Relaxed structures from a DFT study of these cases:
- Hf(NO3)4 adsorbed on Cu2O(100) with 5.6 bridging OH per nm² (a model of copper's native oxide)
- the reaction O-H* + Hf(NO3)4 → O-Hf(NO3)3* + HNO3 on Cu2O(100) with 5.6 bridging OH per nm² (a model of copper's native oxide)
- the reaction Hf(NO3)4 → Hf(NO3)3* + NO3* on Cu2O(100) with 5.6 bridging OH per nm² (a model of copper's native oxide)

They can include metastable forms and reference structures, such as a clean host or a free molecule. Learned potentials proposed many of the starting structures, and made any amorphous part.

A slab (Cu64H15HfN3O49), relaxed in r2SCAN+rVV10 with the first 56 atoms held:
132
Lattice="11.9648 0 0 0 11.9648 0 0 0 32.5" pbc="T T F"
H 2.984 0.804 6.008
H 8.967 0.816 6.012
H 5.975 3.802 6.002
H 11.955 3.81 6.005
H 2.991 6.791 6.003
H 8.97 6.787 6
H 5.982 9.79 6.003
H 11.963 9.783 6.015
O 5.976 2.989 6.521
O 11.957 2.994 6.521
O 2.989 5.976 6.522
O 8.971 5.975 6.521
O 5.98 8.975 6.521
O 11.962 8.967 6.53
O 2.984 11.954 6.526
O 8.966 11.963 6.525
Cu 1.565 0.014 7.71
Cu 4.402 0.014 7.711
Cu 7.549 0.019 7.711
Cu 10.384 0.017 7.71
Cu 1.411 3.013 7.706
Cu 4.558 3.011 7.706
Cu 7.394 3.013 7.707
Cu 10.54 3.014 7.707
Cu 1.57 6.001 7.707
Cu 4.406 5.999 7.708
Cu 7.552 5.999 7.706
Cu 10.388 6.001 7.708
Cu 1.416 8.988 7.714
Cu 4.563 8.997 7.707
Cu 7.397 8.995 7.708
Cu 10.542 8.988 7.713
O 5.975 0.001 8.656
O 2.984 2.989 8.651
O 8.967 2.991 8.653
O 5.98 5.982 8.652
O 11.962 5.983 8.652
O 2.992 8.972 8.655
O 8.968 8.971 8.656
O 11.957 11.963 8.655
Cu 2.983 1.487 9.713
Cu 5.978 1.505 9.71
Cu 8.969 1.488 9.714
Cu 11.959 1.503 9.708
Cu 2.985 4.491 9.708
Cu 5.98 4.481 9.716
Cu 8.97 4.493 9.71
Cu 11.96 4.482 9.714
Cu 2.989 7.469 9.715
Cu 5.978 7.486 9.708
Cu 8.969 7.469 9.718
Cu 11.961 7.485 9.71
Cu 2.986 10.476 9.71
Cu 5.977 10.463 9.717
Cu 8.969 10.476 9.71
Cu 11.958 10.46 9.715
O 0.028 2.989 10.793
O 5.923 2.991 10.79
O 3.002 5.977 10.789
O 8.933 5.979 10.789
O 0.002 8.97 10.79
O 6.033 8.97 10.791
O 2.997 11.962 10.79
O 8.933 11.961 10.788
Cu 1.493 0.046 11.843
Cu 7.427 2.989 11.842
Cu 10.475 2.988 11.832
Cu 1.498 5.926 11.842
Cu 10.432 5.941 11.85
Cu 1.531 8.968 11.815
Cu 10.43 0.031 11.851
Cu 1.502 2.986 11.901
Cu 4.463 2.987 11.907
Cu 4.472 5.986 11.892
Cu 7.456 5.986 11.888
Cu 4.538 8.969 11.854
Cu 7.514 8.969 11.887
Cu 10.48 8.969 11.876
Cu 4.469 11.953 11.89
Cu 7.455 11.953 11.885
O 11.946 0.075 12.888
O 8.952 2.99 12.861
O 11.95 5.895 12.885
O 3.026 8.967 12.891
O 2.985 2.986 13
O 5.964 5.99 12.963
O 9.005 8.97 12.968
O 5.962 11.953 12.959
Cu 0.112 7.541 13.694
Cu 0.116 10.392 13.691
Cu 2.871 1.403 13.925
Cu 8.935 1.445 13.85
Cu 5.964 1.565 13.897
Cu 11.892 1.601 13.911
Cu 5.963 4.413 13.9
Cu 11.897 4.371 13.91
Cu 8.944 4.533 13.853
Cu 2.873 4.568 13.926
Cu 2.917 7.402 13.852
Cu 8.961 7.357 13.868
Cu 5.99 7.55 13.926
Cu 5.989 10.394 13.924
Cu 2.916 10.532 13.852
Cu 8.949 10.585 13.864
O 0.228 8.966 14.86
O 8.895 0.046 15.046
O 5.898 2.988 15.07
O 11.721 2.987 15.117
O 8.911 5.932 15.05
O 2.707 6.019 15.066
O 5.903 8.973 15.089
O 2.704 11.916 15.063
H 9.696 0.073 15.586
H 6.682 2.987 15.634
H 9.712 5.905 15.591
H 3.423 6.026 15.714
H 6.627 8.974 15.731
H 3.414 11.909 15.716
H 0.457 2.983 15.78
O 9.568 8.978 16.069
O 11.311 11.182 16.65
O 11.308 6.784 16.683
Hf 11.679 8.982 16.671
N 0.453 6.516 17.294
N 9.085 8.99 17.277
N 0.454 11.457 17.262
O 0.839 0.591 17.483
O 0.84 5.421 17.525
O 7.91 8.994 17.501
O 1.102 7.598 17.612
O 1.101 10.38 17.596
O 9.998 8.997 18.182

A slab (Cu64H15HfN3O49), relaxed in r2SCAN+rVV10 with the first 56 atoms held:
132
Lattice="11.9648 0 0 0 11.9648 0 0 0 32.5" pbc="T T F"
H 2.984 0.804 6.008
H 8.967 0.816 6.012
H 5.975 3.802 6.002
H 11.955 3.81 6.005
H 2.991 6.791 6.003
H 8.97 6.787 6
H -0.001 9.783 6.015
H 5.982 9.79 6.003
O 5.976 2.989 6.521
O 11.957 2.994 6.521
O 2.989 5.976 6.522
O 8.971 5.975 6.521
O 5.98 8.975 6.521
O 11.962 8.967 6.53
O 2.984 11.954 6.526
O 8.966 11.963 6.525
Cu 1.565 0.014 7.71
Cu 4.402 0.014 7.711
Cu 7.549 0.019 7.712
Cu 10.384 0.017 7.71
Cu 1.411 3.013 7.706
Cu 4.558 3.011 7.706
Cu 7.394 3.013 7.707
Cu 10.54 3.014 7.707
Cu 1.57 6.001 7.706
Cu 4.406 5.999 7.708
Cu 7.552 5.999 7.706
Cu 10.388 6.001 7.708
Cu 1.416 8.988 7.714
Cu 4.563 8.997 7.706
Cu 7.397 8.995 7.708
Cu 10.542 8.988 7.713
O 5.975 0.001 8.656
O 2.984 2.988 8.651
O 8.967 2.99 8.653
O 5.98 5.982 8.652
O 11.962 5.983 8.652
O 2.992 8.972 8.655
O 8.968 8.971 8.656
O 11.957 11.963 8.655
Cu 2.983 1.487 9.714
Cu 5.978 1.505 9.71
Cu 8.969 1.488 9.714
Cu 11.958 1.503 9.708
Cu 2.985 4.491 9.708
Cu 5.98 4.481 9.716
Cu 8.97 4.493 9.71
Cu 11.96 4.482 9.714
Cu 2.989 7.469 9.715
Cu 5.978 7.486 9.708
Cu 8.969 7.469 9.718
Cu 11.961 7.485 9.71
Cu 2.986 10.476 9.71
Cu 5.977 10.464 9.717
Cu 8.969 10.476 9.71
Cu 11.958 10.46 9.715
O 0.025 2.99 10.793
O 5.925 2.99 10.79
O 3.003 5.977 10.788
O 8.933 5.979 10.79
O 0 8.97 10.789
O 6.034 8.971 10.792
O 3.002 11.962 10.791
O 8.932 11.961 10.788
Cu 1.496 0.05 11.84
Cu 10.431 0.036 11.848
Cu 7.427 2.987 11.844
Cu 10.472 2.987 11.833
Cu 1.498 5.922 11.839
Cu 10.434 5.936 11.848
Cu 1.529 8.968 11.814
Cu 1.501 2.985 11.898
Cu 4.463 2.986 11.905
Cu 4.474 5.986 11.891
Cu 7.455 5.985 11.885
Cu 4.538 8.968 11.854
Cu 7.513 8.967 11.891
Cu 10.477 8.968 11.873
Cu 4.474 11.948 11.892
Cu 7.455 11.95 11.886
O 11.949 0.086 12.884
O 8.95 2.986 12.864
O 11.951 5.886 12.884
O 3.025 8.967 12.888
O 2.985 2.983 12.997
O 5.965 5.991 12.963
O 9.005 8.967 12.971
O 5.965 11.945 12.963
Cu 0.08 7.538 13.685
Cu 0.079 10.399 13.686
Cu 2.909 7.404 13.849
Cu 2.869 1.401 13.922
Cu 8.951 1.443 13.855
Cu 5.961 1.558 13.898
Cu 11.893 1.607 13.913
Cu 5.961 4.412 13.897
Cu 11.895 4.365 13.913
Cu 8.949 4.529 13.856
Cu 2.87 4.566 13.921
Cu 8.973 7.355 13.871
Cu 6.009 7.549 13.928
Cu 6.011 10.387 13.929
Cu 2.908 10.529 13.85
Cu 8.973 10.581 13.868
O 0.19 8.968 14.848
O 8.922 0.043 15.049
O 5.893 2.986 15.066
O 11.722 2.986 15.127
O 8.922 5.928 15.052
O 2.693 6.019 15.058
O 5.936 8.967 15.096
O 2.691 11.914 15.059
H 9.724 0.072 15.59
H 6.674 2.985 15.633
H 9.725 5.896 15.59
H 3.401 6.027 15.715
H 6.662 8.965 15.735
H 3.398 11.906 15.717
H 0.466 2.986 15.782
O 9.558 8.966 16.102
O 11.313 6.767 16.67
Hf 11.678 8.968 16.669
O 11.306 11.167 16.682
N 0.464 6.499 17.269
N 9.095 8.959 17.317
N 0.461 11.437 17.272
O 0.849 0.569 17.497
O 0.854 5.404 17.494
O 1.115 7.58 17.581
O 7.924 8.956 17.559
O 1.118 10.358 17.578
O 10.022 8.954 18.208

A slab (Cu64H16O40), relaxed in r2SCAN+rVV10 with the first 56 atoms held:
120
Lattice="11.9648 0 0 0 11.9648 0 0 0 32.5" pbc="T T F"
H 2.984 0.804 6.008
H 8.967 0.816 6.012
H 5.975 3.802 6.002
H 11.955 3.81 6.005
H 2.991 6.791 6.003
H 8.97 6.787 6
H 5.982 9.79 6.003
H 11.963 9.783 6.015
O 5.976 2.989 6.521
O 11.957 2.994 6.521
O 2.989 5.976 6.522
O 8.971 5.975 6.521
O 5.98 8.975 6.521
O 11.962 8.967 6.53
O 2.984 11.954 6.526
O 8.966 11.963 6.525
Cu 1.565 0.014 7.71
Cu 4.402 0.014 7.711
Cu 7.549 0.019 7.711
Cu 10.384 0.017 7.71
Cu 1.411 3.013 7.706
Cu 4.558 3.011 7.706
Cu 7.394 3.013 7.707
Cu 10.54 3.014 7.707
Cu 1.57 6.001 7.707
Cu 4.406 5.999 7.708
Cu 7.552 5.999 7.706
Cu 10.388 6.001 7.708
Cu 1.416 8.988 7.714
Cu 4.563 8.997 7.707
Cu 7.397 8.995 7.708
Cu 10.542 8.988 7.713
O 5.975 0.001 8.656
O 2.984 2.989 8.651
O 8.967 2.991 8.653
O 5.98 5.982 8.652
O 11.962 5.983 8.652
O 2.992 8.972 8.655
O 8.968 8.971 8.656
O 11.957 11.963 8.655
Cu 2.983 1.487 9.713
Cu 5.978 1.505 9.71
Cu 8.969 1.488 9.714
Cu 11.959 1.503 9.708
Cu 2.985 4.491 9.708
Cu 5.98 4.481 9.716
Cu 8.97 4.493 9.71
Cu 11.96 4.482 9.714
Cu 2.989 7.469 9.715
Cu 5.978 7.486 9.708
Cu 8.969 7.469 9.718
Cu 11.961 7.485 9.71
Cu 2.986 10.476 9.71
Cu 5.977 10.463 9.717
Cu 8.969 10.476 9.71
Cu 11.958 10.46 9.715
O 5.981 2.99 10.791
O 11.958 2.989 10.789
O 2.989 5.977 10.789
O 8.974 5.978 10.79
O 5.98 8.97 10.79
O 11.962 8.97 10.792
O 2.993 11.962 10.791
O 8.968 11.962 10.792
Cu 1.491 2.992 11.855
Cu 4.492 2.985 11.869
Cu 7.473 2.983 11.867
Cu 10.472 2.983 11.87
Cu 1.501 5.978 11.868
Cu 4.484 5.975 11.859
Cu 7.486 5.974 11.867
Cu 10.465 5.975 11.863
Cu 1.496 8.959 11.857
Cu 4.492 8.967 11.869
Cu 7.472 8.971 11.866
Cu 10.476 8.968 11.871
Cu 1.499 11.959 11.863
Cu 4.482 11.959 11.869
Cu 7.478 11.959 11.87
Cu 10.458 11.962 11.87
O 2.988 2.989 12.923
O 8.973 2.979 12.932
O 5.985 5.973 12.922
O 11.963 5.98 12.927
O 2.991 8.955 12.928
O 8.974 8.968 12.928
O 5.978 11.959 12.934
O 11.962 11.96 12.929
Cu 2.992 1.418 13.871
Cu 8.989 1.407 13.877
Cu 0.048 1.567 13.878
Cu 5.982 1.566 13.881
Cu 0.019 4.402 13.866
Cu 5.995 4.406 13.876
Cu 3.015 4.559 13.874
Cu 8.992 4.554 13.875
Cu 3.023 7.384 13.878
Cu 8.992 7.395 13.874
Cu 5.993 7.542 13.874
Cu 0.011 7.556 13.869
Cu 0.041 10.393 13.884
Cu 5.982 10.385 13.877
Cu 2.994 10.53 13.871
Cu 8.994 10.538 13.877
O 3.059 11.957 15.044
O 0.029 2.989 15.062
O 5.946 2.99 15.057
O 2.991 5.97 15.068
O 8.968 5.975 15.057
O 0.027 8.969 15.064
O 5.939 8.96 15.052
O 8.982 11.955 15.063
H 0.855 3.022 15.56
H 6.739 2.982 15.606
H 3.803 5.967 15.59
H 9.778 5.976 15.582
H 0.859 8.934 15.554
H 6.726 8.968 15.609
H 2.283 11.958 15.616
H 9.798 11.956 15.579

A slab (Cu64H16HfN4O52), relaxed in r2SCAN+rVV10 with the first 56 atoms held:
137
Lattice="11.9648 0 0 0 11.9648 0 0 0 32.5" pbc="T T F"
H 2.984 0.804 6.008
H 8.967 0.816 6.012
H 5.975 3.802 6.002
H 11.955 3.81 6.005
H 2.991 6.791 6.003
H 8.97 6.787 6
H -0.001 9.783 6.015
H 5.982 9.79 6.003
O 5.976 2.989 6.521
O 11.957 2.994 6.521
O 2.989 5.976 6.522
O 8.971 5.975 6.521
O 5.98 8.975 6.521
O 11.962 8.967 6.53
O 2.984 11.954 6.526
O 8.966 11.963 6.525
Cu 1.565 0.014 7.71
Cu 4.402 0.014 7.711
Cu 7.549 0.019 7.712
Cu 10.384 0.017 7.71
Cu 1.411 3.013 7.706
Cu 4.558 3.011 7.706
Cu 7.394 3.013 7.707
Cu 10.54 3.014 7.707
Cu 1.57 6.001 7.706
Cu 4.406 5.999 7.708
Cu 7.552 5.999 7.706
Cu 10.388 6.001 7.708
Cu 1.416 8.988 7.714
Cu 4.563 8.997 7.706
Cu 7.397 8.995 7.708
Cu 10.542 8.988 7.713
O 5.975 0.001 8.656
O 2.984 2.988 8.651
O 8.967 2.99 8.653
O 5.98 5.982 8.652
O 11.962 5.983 8.652
O 2.992 8.972 8.655
O 8.968 8.971 8.656
O 11.957 11.963 8.655
Cu 2.983 1.487 9.714
Cu 5.978 1.505 9.71
Cu 8.969 1.488 9.714
Cu 11.958 1.503 9.708
Cu 2.985 4.491 9.708
Cu 5.98 4.481 9.716
Cu 8.97 4.493 9.71
Cu 11.96 4.482 9.714
Cu 2.989 7.469 9.715
Cu 5.978 7.486 9.708
Cu 8.969 7.469 9.718
Cu 11.961 7.485 9.71
Cu 2.986 10.476 9.71
Cu 5.977 10.464 9.717
Cu 8.969 10.476 9.71
Cu 11.958 10.46 9.715
O 8.966 -0.001 10.788
O 0.118 2.991 10.791
O 5.928 2.988 10.799
O 2.915 5.977 10.787
O 8.969 5.975 10.78
O 0.039 8.971 10.795
O 5.942 8.971 10.791
O 2.947 11.962 10.787
Cu 7.476 2.969 11.808
Cu 10.555 2.989 11.813
Cu 4.425 5.931 11.835
Cu 7.442 5.957 11.799
Cu 7.461 8.968 11.832
Cu 10.468 8.997 11.801
Cu 7.451 11.932 11.838
Cu 1.582 3.025 11.932
Cu 4.465 3.022 11.931
Cu 1.406 6.063 11.85
Cu 10.427 6.054 11.897
Cu 1.536 8.939 11.861
Cu 4.464 8.923 11.887
Cu 4.432 11.933 11.862
Cu 1.461 11.961 11.868
Cu 10.451 11.954 11.88
O 9.022 2.977 12.82
O 5.948 5.932 12.871
O 8.982 8.952 12.872
O 5.942 11.899 12.896
O 11.905 6.182 12.959
O 2.987 8.793 12.985
O 11.946 11.954 12.954
O 3.032 3.11 13.084
Cu 2.556 4.87 13.704
Cu 0.002 10.296 13.746
Cu 8.907 1.43 13.806
Cu 5.999 1.504 13.837
Cu 6.15 4.343 13.776
Cu 8.934 4.526 13.804
Cu 11.914 4.497 13.769
Cu 8.78 7.364 13.771
Cu 6.068 7.521 13.815
Cu 8.846 10.533 13.817
Cu 2.881 1.46 13.874
Cu 0.002 1.583 13.866
Cu 3.404 7.243 13.914
Cu 5.981 10.346 13.872
Cu 2.897 10.406 13.851
Cu 0.951 6.675 14.459
O 11.932 8.733 14.78
O 11.831 3.068 14.944
O 2.692 11.896 14.894
O 8.678 0.019 14.962
O 5.96 2.955 14.965
H 4.681 5.471 15.046
O 8.696 5.948 14.951
O 5.949 8.911 15.034
O 3.786 5.842 15.182
H 0.573 3.132 15.603
H 9.395 6.055 15.612
H 6.701 8.933 15.64
H 9.372 11.925 15.631
H 6.635 2.932 15.653
N 10.985 8.671 15.7
H 3.268 11.918 15.666
O 10.243 9.633 15.849
O 1.64 6.812 16.224
O 10.905 7.617 16.339
O 3.277 2.122 16.713
H 0.863 7.105 16.726
N 3.266 3.297 16.925
O 2.168 4.001 16.909
O 4.303 4.001 17.157
Hf 3.196 5.95 17.224
O 5.335 6.536 17.379
N 5.077 7.749 17.724
O 3.806 7.989 17.781
O 5.911 8.563 17.961
O 1.635 6.292 18.764
O 3.522 5.46 19.349
N 2.359 5.87 19.746
O 2.004 5.855 20.877
